Relaxed structures from a DFT study of a free-standing 1.57 nm diameter [110] nanowire of Cu (Fm-3m); 43 atoms per repeat

They can include metastable forms, forms that only their symmetry keeps from distorting, and reference structures, such as a clean host or a free molecule. Many lattices were held, and may come from another functional.

A wire (43 Cu atoms), relaxed in PBEsol:
43
Lattice="2.5284 0 0 0 26.2 0 0 -13.1 22.6899" pbc="T F F"
Cu 1.264 4.407 5.188
Cu 0 6.546 5.186
Cu 1.264 8.689 5.193
Cu 0 2.282 5.285
Cu 0 10.816 5.311
Cu 0 5.098 7.242
Cu 1.264 7.263 7.235
Cu 0 0.771 7.259
Cu 1.264 2.921 7.255
Cu 0 9.435 7.262
Cu 1.264 11.636 7.277
Cu 0 -0.585 9.344
Cu 1.264 1.486 9.286
Cu 0 3.657 9.299
Cu 1.264 5.831 9.293
Cu 0 8.007 9.284
Cu 1.264 10.187 9.302
Cu 0 12.356 9.295
Cu 0 2.198 11.344
Cu 0 6.55 11.345
Cu 1.264 8.725 11.338
Cu 0 10.902 11.346
Cu 1.264 13.067 11.311
Cu 1.264 0.033 11.379
Cu 1.264 4.375 11.352
Cu 0 13.685 13.346
Cu 0 0.744 13.395
Cu 1.264 2.913 13.388
Cu 0 5.093 13.406
Cu 1.264 7.269 13.397
Cu 0 9.443 13.391
Cu 1.264 11.614 13.403
Cu 1.264 1.464 15.413
Cu 0 3.665 15.428
Cu 0 8.002 15.448
Cu 1.264 10.179 15.434
Cu 0 12.329 15.431
Cu 1.264 5.837 15.455
Cu 0 2.284 17.379
Cu 0 10.818 17.405
Cu 1.264 4.411 17.496
Cu 0 6.554 17.504
Cu 1.264 8.693 17.502

A wire (43 Cu atoms), relaxed in r2SCAN:
43
Lattice="2.5284 0 0 0 26.2 0 0 -13.1 22.6899" pbc="T F F"
Cu 1.264 4.408 5.16
Cu 0 6.556 5.159
Cu 1.264 8.707 5.157
Cu 0 2.277 5.264
Cu 0 10.843 5.275
Cu 1.264 2.92 7.245
Cu 0 5.102 7.226
Cu 1.264 7.28 7.213
Cu 0 9.459 7.234
Cu 0 0.767 7.256
Cu 1.264 11.668 7.251
Cu 0 -0.612 9.348
Cu 1.264 1.472 9.289
Cu 0 3.65 9.296
Cu 1.264 5.833 9.285
Cu 0 8.017 9.271
Cu 1.264 10.199 9.281
Cu 0 12.378 9.279
Cu 0 6.55 11.345
Cu 1.264 8.732 11.332
Cu 0 10.917 11.335
Cu 1.264 13.096 11.304
Cu 1.264 0.005 11.386
Cu 0 2.183 11.355
Cu 1.264 4.368 11.358
Cu 0 13.712 13.342
Cu 0 0.722 13.41
Cu 1.264 2.901 13.408
Cu 0 5.083 13.418
Cu 1.264 7.267 13.405
Cu 0 9.45 13.394
Cu 1.264 11.629 13.401
Cu 1.264 1.432 15.439
Cu 1.264 10.18 15.445
Cu 0 12.333 15.434
Cu 0 3.641 15.456
Cu 1.264 5.82 15.477
Cu 0 7.998 15.464
Cu 0 2.257 17.415
Cu 0 10.823 17.426
Cu 1.264 4.393 17.533
Cu 0 6.544 17.531
Cu 1.264 8.692 17.53
